Relaxed point defects in Sr2Si (Fm-3m)

Each is one defect in a periodic cell, named by the atoms that it adds and removes. Nearby atoms may have rearranged, and its site needn't be the most stable one. Unless it was free, the lattice is the bulk crystal's, which may come from another functional.

One interstitial Si atom (Si17Sr32, charge -2), loosely relaxed in r2SCAN:
49
Lattice="-7.6289 7.6289 -7.6289 7.6289 7.6289 -7.6289 -7.6289 -7.6289 -7.6289" pbc="T T T"
Si -7.562 3.813 -19.059
Si -3.812 7.546 -19.055
Sr -9.55 1.919 -17.174
Sr -9.547 5.708 -17.18
Sr -5.699 9.545 -17.184
Sr -5.748 1.874 -17.125
Sr -1.889 1.887 -17.111
Sr -5.74 5.741 -17.113
Sr -1.881 5.748 -17.124
Si -11.441 3.812 -15.277
Si -3.813 11.441 -15.24
Si -3.813 3.812 -14.826
Sr -13.305 1.918 -13.354
Sr -5.797 1.804 -13.3
Sr -1.837 1.792 -13.282
Sr -9.584 1.915 -13.345
Sr -5.788 5.836 -13.285
Sr -1.83 5.821 -13.3
Sr -1.922 9.581 -13.344
Sr -1.92 13.301 -13.35
Si -3.815 3.813 -12.157
Si -3.81 -0.24 -11.451
Si -7.813 3.817 -11.47
Si 0.188 3.81 -11.469
Si -3.816 7.865 -11.451
Si -7.693 -3.817 -11.431
Si 3.813 7.709 -11.426
Sr -5.616 1.983 -9.741
Sr -2.002 1.977 -9.726
Sr -5.624 5.647 -9.727
Sr -2.012 5.642 -9.741
Sr -9.549 1.923 -9.551
Sr -5.707 -1.923 -9.545
Sr 1.925 5.705 -9.549
Sr -5.71 9.544 -9.549
Si -7.59 0.039 -7.672
Si -0.036 0.039 -7.672
Si -3.815 3.812 -7.661
Si -7.594 7.585 -7.674
Si -0.038 7.585 -7.672
Sr -5.711 1.913 -5.766
Sr -1.919 1.91 -5.756
Sr -5.71 5.712 -5.758
Sr -1.916 5.712 -5.766
Sr -5.67 -1.921 -5.718
Sr -1.952 -1.921 -5.722
Sr 1.922 1.951 -5.723
Sr 1.922 5.676 -5.716
Sr -1.927 -1.922 -1.929

One interstitial Si atom (Si17Sr32, charge -1, atomic moments summing to 0.3 μB), relaxed in r2SCAN:
49
Lattice="-7.6289 7.6289 -7.6289 7.6289 7.6289 -7.6289 -7.6289 -7.6289 -7.6289" pbc="T T T"
Si -7.582 3.811 -19.058
Si -3.814 7.546 -19.047
Sr -5.697 9.546 -17.184
Sr -1.925 9.55 -17.178
Sr -5.747 1.879 -17.128
Sr -1.881 1.881 -17.125
Sr -5.748 5.744 -17.126
Si -11.442 3.812 -15.297
Si -3.814 11.441 -15.224
Si -3.815 3.81 -14.826
Sr -13.291 1.915 -13.352
Sr -1.91 9.567 -13.357
Sr -1.908 13.313 -13.363
Sr -5.856 1.825 -13.314
Sr -1.773 1.823 -13.306
Sr -9.598 1.913 -13.346
Sr -5.853 5.803 -13.308
Sr -1.772 5.798 -13.315
Si -3.815 3.812 -12.174
Si -3.812 -0.116 -11.472
Si -7.836 3.813 -11.468
Si 0.21 3.812 -11.468
Si -3.816 7.741 -11.472
Si -7.674 -3.816 -11.429
Si 3.815 7.707 -11.417
Sr -5.655 1.994 -9.702
Sr -1.965 1.991 -9.691
Sr -5.661 5.633 -9.691
Sr -1.971 5.632 -9.702
Sr 5.701 5.708 -9.554
Sr -9.505 -1.879 -9.504
Sr -5.712 -1.906 -9.541
Sr -1.914 -1.906 -9.545
Sr 1.928 5.705 -9.549
Sr -5.714 9.531 -9.546
Sr -1.916 9.53 -9.54
Si -7.59 0.036 -7.672
Si -0.037 0.036 -7.672
Si -3.814 3.813 -7.658
Si -7.591 7.591 -7.672
Si -0.038 7.589 -7.672
Sr -5.707 1.913 -5.758
Sr -1.92 1.911 -5.75
Sr -5.708 5.713 -5.752
Sr -1.92 5.713 -5.757
Sr -5.658 -1.918 -5.718
Sr -1.966 -1.919 -5.724
Sr 1.909 1.941 -5.733
Sr 1.91 5.686 -5.728

Si in place of one Sr atom (Si17Sr31, charge -4), relaxed in r2SCAN:
48
Lattice="-7.6289 7.6289 -7.6289 7.6289 7.6289 -7.6289 -7.6289 -7.6289 -7.6289" pbc="T T T"
Sr -5.643 5.87 -20.874
Si -7.524 3.827 -19.061
Si -3.606 7.361 -18.837
Sr -9.407 2.033 -17.191
Sr -5.632 1.879 -17.092
Sr -1.851 1.884 -17.103
Sr -1.761 5.598 -17.005
Sr -5.614 5.677 -17.018
Si -7.676 0.036 -15.218
Si 0.025 7.604 -15.219
Si -3.802 3.802 -15.135
Si -13.988 1.224 -14.032
Sr -10.545 1.654 -13.605
Sr 1.684 4.831 -13.571
Sr -5.636 -1.837 -13.375
Sr -1.847 -1.845 -13.371
Sr -9.571 5.675 -13.401
Sr -1.854 9.633 -13.38
Sr -5.913 1.963 -13.289
Sr -1.714 1.992 -13.259
Sr 1.952 9.352 -13.291
Sr -9.401 -1.945 -13.222
Sr -5.756 5.795 -13.237
Sr -1.96 5.853 -13.224
Si -3.803 0.116 -11.45
Si -7.519 -3.81 -11.425
Si -7.632 3.881 -11.373
Si 3.863 7.623 -11.371
Si -3.818 7.749 -11.42
Si -0.266 4.04 -11.22
Sr 1.674 1.68 -10.442
Sr -1.762 -1.75 -9.653
Sr -5.615 -1.765 -9.573
Sr -9.568 1.854 -9.571
Sr 1.842 5.684 -9.564
Sr -5.759 2.014 -9.461
Sr 5.725 5.724 -9.528
Sr -5.749 5.802 -9.452
Sr -5.639 -5.621 -9.386
Sr -1.953 2.032 -9.404
Sr -2.034 5.881 -9.376
Si -3.609 -3.582 -7.894
Si 7.493 7.518 -7.738
Si 0.024 0.032 -7.647
Si 3.866 3.885 -7.626
Si -3.818 3.834 -7.507
Sr 1.953 1.961 -5.906
Sr -1.853 1.875 -5.616

Si in place of one Sr atom (Si17Sr31, charge -1, atomic moments summing to 0.2 μB), relaxed in r2SCAN:
48
Lattice="-7.6289 7.6289 -7.6289 7.6289 7.6289 -7.6289 -7.6289 -7.6289 -7.6289" pbc="T T T"
Sr -5.728 7.143 -20.974
Si -7.776 3.758 -18.926
Sr -5.52 9.48 -17.476
Sr -5.675 5.589 -17.209
Sr -9.659 1.855 -17.048
Si -7.621 7.546 -15.321
Si -3.84 11.36 -15.285
Si -3.803 3.728 -15.233
Si 0.031 7.684 -15.225
Sr -1.637 1.846 -13.539
Sr -5.741 1.835 -13.353
Sr -1.924 5.69 -13.384
Sr -5.722 9.46 -13.367
Sr -1.859 13.219 -13.408
Sr -5.726 5.64 -13.349
Sr -9.535 5.686 -13.329
Sr -9.861 1.851 -13.155
Sr -1.919 9.45 -13.245
Si 0.278 3.791 -11.737
Si -3.747 -0.071 -11.469
Si -7.653 3.73 -11.472
Si -3.83 7.549 -11.385
Si -11.192 -0.211 -11.196
Sr -1.779 1.853 -9.656
Sr -5.756 -1.941 -9.557
Sr -5.609 1.821 -9.551
Sr -1.847 5.679 -9.602
Sr -1.966 -1.944 -9.491
Sr -5.774 5.59 -9.485
Sr 1.936 5.684 -9.537
Sr 1.797 9.448 -9.533
Sr -9.43 -2.018 -9.43
Sr -9.423 1.848 -9.43
Sr -5.911 -5.782 -9.267
Si -3.665 3.756 -7.784
Si -0.068 7.553 -7.623
Si -4.114 -3.832 -7.364
Sr -1.898 1.816 -5.83
Si -5.674 -4.869 -5.684
Sr -5.723 -1.617 -5.727
Sr -5.72 2.379 -5.722
Sr -1.949 5.592 -5.676
Sr 1.907 5.643 -5.729
Si -3.847 0.053 -3.853
Si 0.021 3.727 -3.802
Sr -2.01 -2.01 -2.018
Sr -2.022 1.853 -2.021
Si -0.25 -0.186 -0.25

Si in place of one Sr atom (Si17Sr31, charge -3, atomic moments summing to 0.3 μB), relaxed in r2SCAN:
48
Lattice="-7.6289 7.6289 -7.6289 7.6289 7.6289 -7.6289 -7.6289 -7.6289 -7.6289" pbc="T T T"
Sr -5.622 5.793 -20.864
Si -7.542 3.83 -19.069
Si -3.649 7.366 -18.845
Sr -9.412 2.019 -17.19
Sr -1.899 13.357 -17.154
Sr -5.644 1.877 -17.096
Sr -1.886 1.89 -17.122
Sr -1.794 5.614 -17.022
Sr -5.629 5.668 -17.002
Si -7.674 0.038 -15.216
Si 0.017 7.592 -15.224
Si -3.785 3.792 -15.142
Si -13.822 1.178 -14.066
Sr -10.577 1.638 -13.616
Sr 1.714 4.926 -13.515
Sr -1.881 -1.862 -13.364
Sr -5.645 -1.838 -13.372
Sr -9.564 5.661 -13.396
Sr -1.866 9.624 -13.382
Sr -5.91 1.967 -13.283
Sr -1.674 1.992 -13.261
Sr 1.949 9.335 -13.288
Sr -9.407 -1.94 -13.234
Sr -5.748 5.797 -13.236
Sr -1.971 5.85 -13.227
Si -3.784 0.111 -11.461
Si -7.539 -3.819 -11.423
Si 3.864 7.606 -11.372
Si -3.826 7.75 -11.43
Si -7.61 3.91 -11.346
Si -0.26 4.033 -11.227
Sr 1.704 1.729 -10.356
Sr -1.796 -1.765 -9.636
Sr -5.629 -1.75 -9.588
Sr -9.564 1.86 -9.59
Sr 1.833 5.693 -9.557
Sr -5.622 -5.612 -9.456
Sr -5.751 2.017 -9.461
Sr -1.965 2.026 -9.408
Sr -5.727 5.825 -9.429
Sr -2.022 5.877 -9.381
Si -3.653 -3.589 -7.885
Si 0.015 0.029 -7.661
Si 7.504 7.576 -7.684
Si 3.867 3.886 -7.642
Si -3.824 3.822 -7.507
Sr 1.95 1.963 -5.923
Sr -1.866 1.869 -5.628

Sr in place of one Si atom (Si15Sr33, charge +2, atomic moments summing to 0.4 μB), relaxed in r2SCAN:
48
Lattice="-7.6289 7.6289 -7.6289 7.6289 7.6289 -7.6289 -7.6289 -7.6289 -7.6289" pbc="T T T"
Sr -5.532 5.548 -20.784
Sr -5.548 9.703 -20.802
Sr -13.124 2.13 -17.371
Sr -2.142 2.15 -17.391
Sr -9.497 1.887 -17.141
Sr -5.762 1.885 -17.139
Sr -5.737 5.745 -17.131
Sr -1.88 5.77 -17.135
Sr -5.736 9.516 -17.134
Sr -1.879 9.484 -17.135
Si -7.63 0.003 -15.251
Si -3.841 3.841 -15.255
Si 0.005 7.627 -15.25
Si -3.837 11.419 -15.255
Sr -9.503 -1.886 -13.368
Sr -5.757 -1.885 -13.371
Sr -9.505 1.891 -13.367
Sr -5.752 1.889 -13.37
Sr -5.743 5.748 -13.401
Sr -1.884 5.759 -13.371
Sr -5.741 9.514 -13.398
Sr -1.883 9.494 -13.371
Sr -2.088 2.092 -13.154
Sr -2.104 -2.099 -13.137
Si -7.626 3.795 -11.47
Si -3.794 7.63 -11.474
Si -11.405 0.002 -11.412
Si -3.85 0.002 -11.417
Si 0.003 3.849 -11.416
Si 0.003 11.409 -11.419
Sr -5.479 5.493 -9.757
Sr 5.472 5.474 -9.777
Sr -5.741 -1.863 -9.509
Sr -1.884 -1.881 -9.5
Sr -5.742 1.861 -9.507
Sr -1.885 1.886 -9.503
Sr -1.866 5.747 -9.511
Sr 1.862 5.747 -9.51
Si -3.783 -3.784 -7.626
Si 0.005 0.004 -7.638
Si -3.788 3.786 -7.626
Sr -1.88 -1.879 -5.777
Sr -1.88 1.884 -5.774
Sr -5.737 -1.873 -5.741
Sr -5.739 1.87 -5.742
Si -3.832 0.002 -3.841
Si 0.003 3.836 -3.846
Sr -0.03 -0.02 -0.059

Sr in place of one Si atom (Si15Sr33, charge +4), relaxed in r2SCAN:
48
Lattice="-7.6289 7.6289 -7.6289 7.6289 7.6289 -7.6289 -7.6289 -7.6289 -7.6289" pbc="T T T"
Sr -9.458 1.913 -17.167
Sr -9.458 5.735 -17.165
Sr -5.658 5.738 -17.152
Sr -5.677 9.511 -17.141
Si -3.75 3.639 -15.257
Si -11.374 3.807 -15.265
Si -7.569 7.631 -15.271
Sr -4.034 -0.018 -15.214
Sr -9.423 1.889 -13.371
Sr -9.482 5.722 -13.369
Sr -1.854 5.731 -13.351
Sr -5.681 5.765 -13.38
Sr -5.66 9.508 -13.365
Sr -1.83 9.516 -13.368
Sr -13.151 1.995 -13.26
Sr -1.797 2.039 -13.239
Sr -5.764 2.075 -13.201
Sr -1.818 13.204 -13.22
Si -3.746 0 -11.647
Si -11.368 -0.002 -11.452
Si 0.064 3.784 -11.483
Si 0.068 11.472 -11.481
Si -7.57 3.852 -11.412
Si -3.749 7.631 -11.434
Si 3.869 7.626 -11.288
Sr -9.448 5.613 -9.67
Sr 1.866 5.572 -9.699
Sr 1.842 9.671 -9.674
Sr -1.851 1.909 -9.553
Sr -5.534 5.631 -9.622
Sr -5.576 9.595 -9.595
Sr -9.458 -1.892 -9.518
Sr -5.658 -1.896 -9.516
Sr -9.481 1.909 -9.533
Sr -5.676 1.881 -9.505
Sr -1.797 5.736 -9.52
Si -7.567 0.001 -7.638
Si -3.741 3.823 -7.631
Si 3.878 4.001 -7.629
Si 0.269 7.626 -7.627
Sr -5.681 -1.882 -5.759
Sr -5.661 1.892 -5.749
Sr -1.828 1.89 -5.75
Sr -5.55 5.657 -5.657
Sr -1.815 5.718 -5.72
Sr 1.835 5.568 -5.573
Si 0.06 3.773 -3.778
Sr -1.866 2.042 -2.06

Sr in place of one Si atom (Si15Sr33, charge -2), relaxed in r2SCAN:
48
Lattice="-7.6289 7.6289 -7.6289 7.6289 7.6289 -7.6289 -7.6289 -7.6289 -7.6289" pbc="T T T"
Sr -5.729 5.743 -17.151
Sr -5.729 9.516 -17.151
Sr -1.895 5.741 -17.144
Sr -1.896 9.518 -17.144
Si -3.849 3.852 -15.259
Si -3.851 11.405 -15.259
Sr -9.524 1.892 -13.366
Sr -5.73 1.892 -13.368
Sr -5.733 5.745 -13.371
Sr -1.897 5.738 -13.374
Sr -5.733 9.514 -13.372
Sr -1.896 9.519 -13.373
Sr -13.159 -2.095 -13.161
Sr -2.092 2.093 -13.168
Si -7.628 3.77 -11.491
Si -3.779 7.628 -11.483
Si -11.405 0 -11.407
Si -3.851 0.001 -11.409
Si 0 3.858 -11.404
Si 0.001 11.399 -11.402
Sr -5.523 5.523 -9.737
Sr -5.73 -1.889 -9.516
Sr -1.896 -1.883 -9.523
Sr -5.732 1.891 -9.515
Sr -1.897 1.885 -9.524
Sr -1.892 5.741 -9.52
Sr 1.891 5.738 -9.522
Sr -1.894 9.519 -9.521
Sr 1.895 9.52 -9.521
Sr -7.63 7.62 -7.654
Si -3.776 -3.775 -7.632
Si -7.628 0 -7.631
Si 0.001 0 -7.634
Si -3.776 3.778 -7.631
Si 0.001 7.63 -7.63
Sr -5.73 -1.889 -5.746
Sr -1.896 -1.885 -5.744
Sr -5.732 1.892 -5.745
Sr -1.896 1.885 -5.744
Sr -1.894 5.738 -5.74
Sr 1.896 5.738 -5.741
Sr -5.534 -5.534 -5.538
Sr 5.532 5.532 -5.532
Si -3.851 0.001 -3.856
Si 0 3.858 -3.86
Sr -2.107 -2.107 -2.109
Sr -2.102 2.103 -2.104
Sr 2.102 2.103 -2.103

Sr in place of one Si atom (Si15Sr33, charge +1, atomic moments summing to 0.3 μB), relaxed in r2SCAN:
48
Lattice="-7.6289 7.6289 -7.6289 7.6289 7.6289 -7.6289 -7.6289 -7.6289 -7.6289" pbc="T T T"
Sr -9.748 5.508 -20.751
Sr -5.515 5.522 -20.767
Sr -9.506 1.894 -17.15
Sr -5.726 5.74 -17.138
Sr -1.893 5.761 -17.143
Sr -5.725 9.522 -17.142
Sr -1.894 9.494 -17.143
Si -7.63 0.003 -15.253
Si -11.409 3.845 -15.258
Si -3.845 3.842 -15.256
Sr -9.51 -1.892 -13.362
Sr -5.749 -1.891 -13.364
Sr -9.513 1.898 -13.36
Sr -5.746 1.893 -13.364
Sr -5.731 5.744 -13.393
Sr -1.896 5.752 -13.367
Sr -5.729 9.518 -13.39
Sr -1.896 9.503 -13.367
Sr -2.105 2.115 -13.137
Sr 2.104 2.104 -13.149
Si -7.625 3.792 -11.472
Si -3.787 7.629 -11.474
Si -11.406 0 -11.414
Si -3.849 0.002 -11.416
Si 0 3.847 -11.417
Si 0.002 11.411 -11.419
Sr -9.774 -5.473 -9.773
Sr -5.489 -5.489 -9.758
Sr -9.787 5.468 -9.786
Sr -5.478 5.485 -9.768
Sr -5.728 -1.872 -9.517
Sr -1.896 -1.887 -9.506
Sr -5.731 1.869 -9.515
Sr -1.896 1.891 -9.509
Sr -1.873 5.74 -9.519
Sr 1.871 5.739 -9.521
Sr 1.875 9.521 -9.52
Si -7.624 -0.002 -7.624
Si 0.004 0.003 -7.637
Si -3.784 3.786 -7.629
Si 3.787 3.788 -7.627
Sr -1.894 -1.885 -5.768
Sr -1.894 1.889 -5.764
Sr -5.725 -1.882 -5.735
Sr -5.727 1.878 -5.737
Si -3.838 0.002 -3.843
Si 0.002 3.838 -3.846
Sr -0.027 -0.018 -0.052

Sr in place of one Si atom (Si15Sr33, charge +5, atomic moments summing to 0.2 μB), relaxed in r2SCAN:
48
Lattice="-7.6289 7.6289 -7.6289 7.6289 7.6289 -7.6289 -7.6289 -7.6289 -7.6289" pbc="T T T"
Sr -9.451 5.741 -17.144
Sr -5.667 5.748 -17.145
Sr -5.684 9.499 -17.136
Si -3.756 3.641 -15.259
Si -11.366 3.813 -15.265
Si -7.564 7.629 -15.263
Sr -4.076 -0.007 -15.24
Sr -9.419 1.885 -13.372
Sr -9.469 5.727 -13.379
Sr -1.84 5.745 -13.358
Sr -5.687 5.761 -13.382
Sr -5.667 9.508 -13.374
Sr -1.822 9.506 -13.37
Sr -13.099 2.049 -13.209
Sr -5.774 2.073 -13.194
Sr -1.862 2.076 -13.196
Sr -1.886 13.165 -13.175
Si -3.751 0.002 -11.636
Si 0.058 3.783 -11.479
Si 0.062 11.475 -11.479
Si -11.364 -0.001 -11.446
Si -7.572 3.849 -11.414
Si -3.74 7.632 -11.444
Si 3.871 7.626 -11.279
Sr -9.5 5.558 -9.713
Sr -5.476 5.578 -9.68
Sr 1.857 5.567 -9.7
Sr -5.507 9.655 -9.657
Sr 1.833 9.679 -9.686
Sr -9.45 -1.878 -9.518
Sr -5.667 -1.888 -9.512
Sr -9.467 1.892 -9.531
Sr -5.684 1.876 -9.503
Sr -1.838 1.899 -9.525
Sr -1.792 5.743 -9.516
Sr -1.815 9.531 -9.533
Si -7.564 0.001 -7.634
Si -3.736 3.815 -7.632
Si 3.875 3.993 -7.635
Si 0.269 7.627 -7.627
Sr -5.687 -1.877 -5.764
Sr -5.667 1.885 -5.751
Sr -1.822 1.887 -5.761
Sr -1.81 5.726 -5.727
Sr -5.493 5.598 -5.6
Sr 1.836 5.567 -5.573
Si 0.06 3.778 -3.783
Sr -1.91 2.096 -2.102

Sr in place of one Si atom (Si15Sr33, charge -1, atomic moments summing to 0.1 μB), relaxed in r2SCAN:
48
Lattice="-7.6289 7.6289 -7.6289 7.6289 7.6289 -7.6289 -7.6289 -7.6289 -7.6289" pbc="T T T"
Si -3.782 7.628 -19.037
Sr -5.738 5.744 -17.142
Sr -1.888 5.748 -17.143
Sr -5.738 9.515 -17.144
Sr -1.889 9.508 -17.143
Si -3.844 3.851 -15.259
Si -3.845 11.405 -15.26
Sr -9.524 1.891 -13.369
Sr -5.731 1.889 -13.371
Sr -5.74 5.747 -13.381
Sr -1.889 5.744 -13.375
Sr -5.74 9.513 -13.379
Sr -1.889 9.511 -13.375
Sr -2.087 2.095 -13.165
Sr 2.091 2.097 -13.164
Sr -2.092 13.159 -13.163
Sr 2.092 13.162 -13.163
Si -7.627 3.776 -11.485
Si -3.784 7.628 -11.483
Si -3.845 0.001 -11.409
Si -0.001 3.854 -11.407
Si 0.001 11.404 -11.408
Sr -9.729 5.524 -9.736
Sr -5.532 5.527 -9.733
Sr -5.738 -1.881 -9.516
Sr -1.888 -1.883 -9.514
Sr -5.74 1.88 -9.514
Sr -1.889 1.885 -9.517
Sr -1.893 5.742 -9.518
Sr 1.892 5.739 -9.521
Sr -1.894 9.518 -9.519
Sr 1.895 9.518 -9.519
Sr -7.629 7.619 -7.653
Si -3.782 -3.776 -7.632
Si -7.628 -0.001 -7.63
Si 0.001 0.002 -7.634
Si -3.783 3.778 -7.632
Si 0.001 7.63 -7.631
Sr -1.889 -1.883 -5.753
Sr -1.889 1.885 -5.751
Sr -5.738 -1.883 -5.746
Sr -5.739 1.883 -5.747
Sr -1.894 5.74 -5.741
Sr 1.896 5.74 -5.742
Si -3.845 0.001 -3.855
Si 0.001 3.854 -3.857
Sr -2.095 2.102 -2.105
Sr 2.096 2.102 -2.103

One interstitial Sr atom (Si36Sr73, charge +2), relaxed in r2SCAN:
109
Lattice="0 -7.6289 15.2578 15.2578 0 7.6289 -7.6289 15.2578 0" pbc="T T T"
Sr 1.903 1.905 1.914
Sr -1.902 5.722 1.908
Sr -1.903 9.533 1.94
Sr -5.732 13.354 1.935
Si 3.817 -0.009 3.813
Si -0.009 3.818 3.833
Si -3.815 7.629 3.822
Si -0.017 11.445 3.811
Sr 1.929 -1.931 5.715
Sr -1.895 1.905 5.708
Sr 1.91 1.908 5.725
Sr 5.727 1.906 5.731
Sr 9.536 1.904 5.732
Sr -1.892 5.731 5.705
Sr 1.908 5.727 5.731
Sr 5.719 5.72 5.731
Sr -5.726 9.54 5.734
Sr -1.908 9.545 5.734
Sr 5.702 9.527 5.729
Sr 1.92 9.559 5.705
Sr -1.906 13.352 5.733
Sr 1.902 13.355 5.728
Si 0.04 -0.033 7.601
Si 7.629 0.002 7.635
Si 3.807 3.813 7.647
Si 11.443 3.827 7.62
Si 0.035 7.668 7.601
Si 3.822 11.448 7.624
Si 15.221 0.034 7.669
Si 7.595 7.596 7.67
Si -3.814 11.434 7.653
Si -3.815 3.817 7.807
Sr -1.779 1.781 9.42
Sr -1.78 5.85 9.419
Sr 1.914 -1.899 9.544
Sr 5.721 -1.899 9.541
Sr 9.532 -1.901 9.539
Sr 1.936 1.903 9.536
Sr 5.73 1.907 9.544
Sr 9.534 1.909 9.537
Sr 1.928 5.734 9.541
Sr 9.536 5.716 9.537
Sr 1.911 9.54 9.54
Sr 5.72 9.534 9.54
Sr -5.727 9.562 9.536
Sr -1.901 9.568 9.538
Sr 5.718 13.354 9.545
Sr 13.331 1.932 9.555
Sr 5.712 5.702 9.565
Sr 9.522 9.53 9.566
Si -0.001 -3.813 11.449
Si 7.617 -3.821 11.447
Si 3.804 0.019 11.449
Sr -3.814 3.815 11.435
Si -3.817 7.466 11.45
Si 7.636 11.442 11.438
Si 11.441 0.014 11.459
Si -0.164 3.816 11.453
Si 7.646 3.815 11.462
Si 3.802 7.621 11.451
Sr 5.697 -1.918 13.336
Sr 5.728 1.908 13.35
Sr 9.528 1.902 13.33
Sr 9.528 5.727 13.333
Sr 5.704 9.554 13.34
Sr 1.899 -5.697 13.372
Sr -1.902 -1.928 13.365
Sr 1.909 -1.901 13.36
Sr 9.533 -1.91 13.355
Sr 13.354 -1.902 13.357
Sr 1.929 1.902 13.361
Sr 1.929 5.736 13.363
Sr 5.727 5.727 13.357
Sr 1.903 9.538 13.362
Sr -1.905 9.556 13.366
Sr -1.785 1.785 13.482
Sr -5.846 5.846 13.481
Sr -1.786 5.847 13.483
Si -3.815 3.815 15.103
Si 7.593 -0.033 15.227
Si 7.595 7.664 15.231
Si 3.811 -3.825 15.255
Si 11.445 -3.802 15.274
Si 0.033 -0.032 15.298
Si 3.813 3.815 15.264
Si 0.032 7.663 15.3
Sr 9.408 1.781 17.047
Sr 9.408 5.85 17.049
Sr 5.725 -5.716 17.175
Sr 9.558 -5.711 17.19
Sr 1.923 -1.922 17.189
Sr 5.725 -1.908 17.166
Sr 9.533 -1.926 17.16
Sr 13.358 -1.93 17.156
Sr 1.901 1.904 17.172
Sr 5.697 1.896 17.165
Sr -1.903 5.729 17.201
Sr 1.9 5.724 17.178
Sr 5.696 5.728 17.166
Sr 5.72 9.531 17.166
Si 7.642 -3.804 19.081
Si 3.826 0.01 19.076
Si 11.444 0.165 19.078
Si 7.791 3.815 19.077
Si 3.824 7.614 19.079
Sr 13.344 -5.727 20.986
Sr 9.53 -1.933 20.993
Sr 5.694 5.729 20.992
Sr 9.414 1.786 21.112

One Si vacancy (Si35Sr72, charge +2), relaxed in r2SCAN:
107
Lattice="0 -7.6289 15.2578 15.2578 0 7.6289 -7.6289 15.2578 0" pbc="T T T"
Sr -1.9 5.754 1.904
Sr -1.907 9.557 1.917
Sr 1.992 1.995 1.995
Sr -5.638 13.267 1.992
Si 3.789 0.001 3.795
Si -0.004 3.793 3.797
Si -3.815 7.629 3.799
Si 3.814 7.629 3.815
Si 0 11.459 3.815
Sr 5.701 1.907 5.723
Sr 9.499 1.894 5.729
Sr -1.912 5.726 5.719
Sr 1.91 5.719 5.724
Sr 5.719 5.706 5.723
Sr -5.712 9.537 5.702
Sr -1.907 9.535 5.721
Sr 1.903 9.541 5.716
Sr 5.732 9.495 5.725
Sr -1.928 13.342 5.722
Sr 1.873 13.354 5.73
Sr 1.893 -1.901 5.757
Sr -1.907 1.898 5.763
Sr 1.889 1.899 5.765
Si 7.602 -0.006 7.622
Si -3.815 3.815 7.629
Si 3.802 3.805 7.625
Si 11.462 3.788 7.631
Si -0.002 7.632 7.625
Si 7.636 7.604 7.623
Si -3.83 11.443 7.629
Si 3.835 11.462 7.627
Si -0.007 -0.007 7.655
Sr 5.704 -1.908 9.539
Sr 9.493 -1.905 9.53
Sr 5.701 1.899 9.54
Sr 9.493 1.89 9.528
Sr -1.905 5.719 9.538
Sr 1.907 5.723 9.536
Sr 5.718 5.703 9.528
Sr 9.533 5.702 9.536
Sr -5.725 9.527 9.503
Sr -1.911 9.542 9.533
Sr 1.909 9.533 9.537
Sr 5.73 9.496 9.521
Sr 9.529 9.501 9.522
Sr 1.907 -1.905 9.557
Sr -1.908 1.911 9.553
Sr 1.898 1.909 9.556
Sr 13.262 1.991 9.624
Sr 5.633 13.265 9.623
Si 7.628 -3.814 11.444
Si 11.459 -0.002 11.424
Si 7.632 3.803 11.435
Si 3.824 7.634 11.432
Si 7.627 11.464 11.419
Si 0.001 -3.835 11.469
Si 3.804 -0.004 11.456
Si -0.004 3.827 11.453
Si -3.831 7.632 11.464
Sr 1.995 -5.635 13.265
Sr 9.533 1.91 13.349
Sr -5.633 5.638 13.263
Sr 1.927 5.73 13.348
Sr 5.73 5.72 13.332
Sr 9.536 5.719 13.335
Sr 1.924 9.538 13.348
Sr 5.721 9.535 13.331
Sr -1.901 -1.871 13.366
Sr 1.898 -1.867 13.366
Sr 5.719 -1.904 13.35
Sr 9.54 -1.913 13.355
Sr 13.353 -1.898 13.385
Sr -1.905 1.928 13.351
Sr 1.91 1.927 13.36
Sr 5.721 1.907 13.351
Sr -1.865 5.74 13.359
Sr -1.865 9.534 13.358
Si 7.635 7.637 15.232
Si 3.793 -3.833 15.261
Si 11.458 -3.813 15.259
Si -0.008 0.026 15.264
Si 7.63 -0.002 15.263
Si -3.834 3.841 15.257
Si 3.826 3.825 15.263
Si 0.026 7.636 15.265
Sr 5.739 5.73 17.123
Sr 9.535 5.732 17.125
Sr 5.735 9.53 17.131
Sr 5.756 -5.725 17.157
Sr 9.557 -5.712 17.165
Sr 1.896 -1.865 17.163
Sr 5.725 -1.911 17.171
Sr 9.535 -1.906 17.167
Sr 13.34 -1.908 17.186
Sr 1.909 1.924 17.165
Sr 5.718 1.911 17.164
Sr 9.54 1.903 17.169
Sr -1.871 5.735 17.158
Sr 1.927 5.723 17.164
Si 7.628 -3.829 19.072
Si 11.443 0.001 19.089
Si 7.632 3.837 19.09
Si 3.84 7.629 19.093
Sr 13.266 -5.637 20.896
Sr 5.636 5.635 20.892
Sr 9.535 -1.927 20.97
Sr 9.528 1.875 20.984
